Relaxed structures: BN on Bi2Te2Se

In the stack, the two sheets are strained by up to about 3% to share a cell.

The stack (B21Bi14N21Se7Te14), relaxed in r2SCAN+rVV10:
77
Lattice="11.4034 0 0 -5.7017 9.8756 0 0 0 24.8378" pbc="T T F"
Te 0 0 7.01
Te 7.331 1.411 7.009
Te 3.258 2.822 7.009
Te -0.815 4.233 7.009
Te 6.517 5.643 7.009
Te 2.444 7.054 7.009
Te -1.629 8.465 7.009
Bi 4.887 0.94 8.761
Bi 0.815 2.352 8.761
Bi 8.146 3.762 8.761
Bi 4.072 5.173 8.761
Bi 0 6.584 8.76
Bi -4.072 7.994 8.76
Bi 3.257 9.405 8.761
Se 2.443 0.471 10.622
Se 9.774 1.88 10.621
Se 5.701 3.292 10.625
Se 1.63 4.704 10.622
Se -2.443 6.112 10.622
Se 4.888 7.524 10.621
Se 0.813 8.935 10.622
Bi 0 0 12.485
Bi 7.331 1.41 12.485
Bi 3.258 2.821 12.485
Bi -0.816 4.231 12.486
Bi 6.516 5.645 12.486
Bi 2.445 7.053 12.486
Bi -1.629 8.466 12.487
Te 4.889 0.94 14.238
Te 0.814 2.348 14.237
Te 8.147 3.763 14.237
Te 4.071 5.174 14.238
Te 0 6.584 14.237
Te -4.074 7.995 14.237
Te 3.258 9.406 14.236
B 0.31 0.17 17.831
N 4.111 0.17 17.845
N 1.668 0.641 17.832
B 9.27 0.64 17.839
B 6.826 1.111 17.832
N 10.627 1.111 17.833
B 4.383 1.581 17.836
N 8.184 1.58 17.833
B 1.939 2.051 17.837
N 5.74 2.051 17.838
B -0.505 2.522 17.838
N 3.297 2.521 17.833
B 8.455 2.992 17.837
N -1.591 3.462 17.835
B 6.012 3.462 17.843
B 3.568 3.932 17.834
B 1.124 4.402 17.842
N 4.926 4.402 17.843
B -1.319 4.872 17.834
N 2.482 4.872 17.835
N 0.039 5.343 17.842
B 7.641 5.343 17.836
N -2.405 5.813 17.829
B 5.197 5.813 17.835
B 2.753 6.284 17.833
N 6.554 6.283 17.834
B 0.31 6.754 17.836
N 4.111 6.754 17.836
B -2.133 7.224 17.838
N 1.668 7.224 17.836
N -0.776 7.695 17.841
B 6.826 7.695 17.836
N -3.219 8.164 17.849
B 4.382 8.165 17.841
B 1.939 8.635 17.839
N 5.74 8.635 17.835
B -0.505 9.105 17.837
B -2.948 9.575 17.84
N 0.853 9.576 17.831
N 0.853 2.992 17.853
N 7.369 3.932 17.851
N 3.296 9.105 17.858
